Relaxed point defects in HfZrC2 (P4/mmm)

Each is one defect in a periodic cell, named by the atoms that it adds and removes. Nearby atoms may have rearranged, and its site needn't be the most stable one. Unless it was free, the lattice is the bulk crystal's, which may come from another functional.

Pd in place of one C atom (C31Hf16PdZr16), relaxed in r2SCAN:
64
Lattice="0 0 9.3524 -6.6128 -6.6128 -4.6762 6.6128 -6.6128 4.6762" pbc="T T T"
C -3.299 -6.62 -2.333
C -3.299 -3.299 -2.333
Zr -4.96 -4.96 -2.169
Hf -0.144 -9.775 0
C -1.668 -8.251 0
Hf -3.289 -6.63 0
C -4.96 -4.96 0
C -1.646 -4.96 0
Hf -3.289 -3.289 0
C -1.668 -1.668 0
Hf -0.144 -0.144 0
Zr -4.96 -4.96 2.169
C -0.007 -9.912 2.343
Zr -1.653 -8.266 2.338
Zr 1.653 -8.264 2.33
C -3.299 -6.62 2.333
C 0.003 -6.609 2.338
C 3.303 -6.609 2.338
Zr -1.651 -4.96 2.346
Zr 1.653 -4.96 2.338
C -3.299 -3.299 2.333
C 0.003 -3.31 2.338
C 3.303 -3.31 2.338
Zr -1.653 -1.653 2.338
Zr 1.653 -1.656 2.33
C -0.007 -0.007 2.343
Hf -0.017 -9.902 4.676
C -1.638 -8.281 4.676
C 1.653 -8.259 4.676
Hf -3.162 -6.757 4.676
Hf 0.032 -6.611 4.676
Hf 3.274 -6.611 4.676
Pd -4.96 -4.96 4.676
C -1.642 -4.96 4.676
C 1.653 -4.96 4.676
C 4.948 -4.96 4.676
Hf 0.032 -3.308 4.676
Hf 3.274 -3.308 4.676
Hf -3.162 -3.162 4.676
C 1.653 -1.661 4.676
C -1.638 -1.638 4.676
Hf -0.017 -0.017 4.676
C -0.007 -9.912 7.009
Zr -1.653 -8.266 7.014
Zr 1.653 -8.264 7.022
C 0.003 -6.609 7.014
C 3.303 -6.609 7.014
Zr -1.651 -4.96 7.007
Zr 1.653 -4.96 7.014
Zr 4.957 -4.96 7.007
C 0.003 -3.31 7.014
C 3.303 -3.31 7.014
Zr -1.653 -1.653 7.014
Zr 1.653 -1.656 7.022
C -0.007 -0.007 7.009
C 1.653 -8.255 9.352
Hf 0.002 -6.58 9.352
Hf 3.305 -6.58 9.352
C 1.653 -4.96 9.352
C 4.952 -4.96 9.352
Hf 0.002 -3.339 9.352
Hf 3.305 -3.339 9.352
C 1.653 -1.664 9.352
Zr 4.957 -4.96 11.698
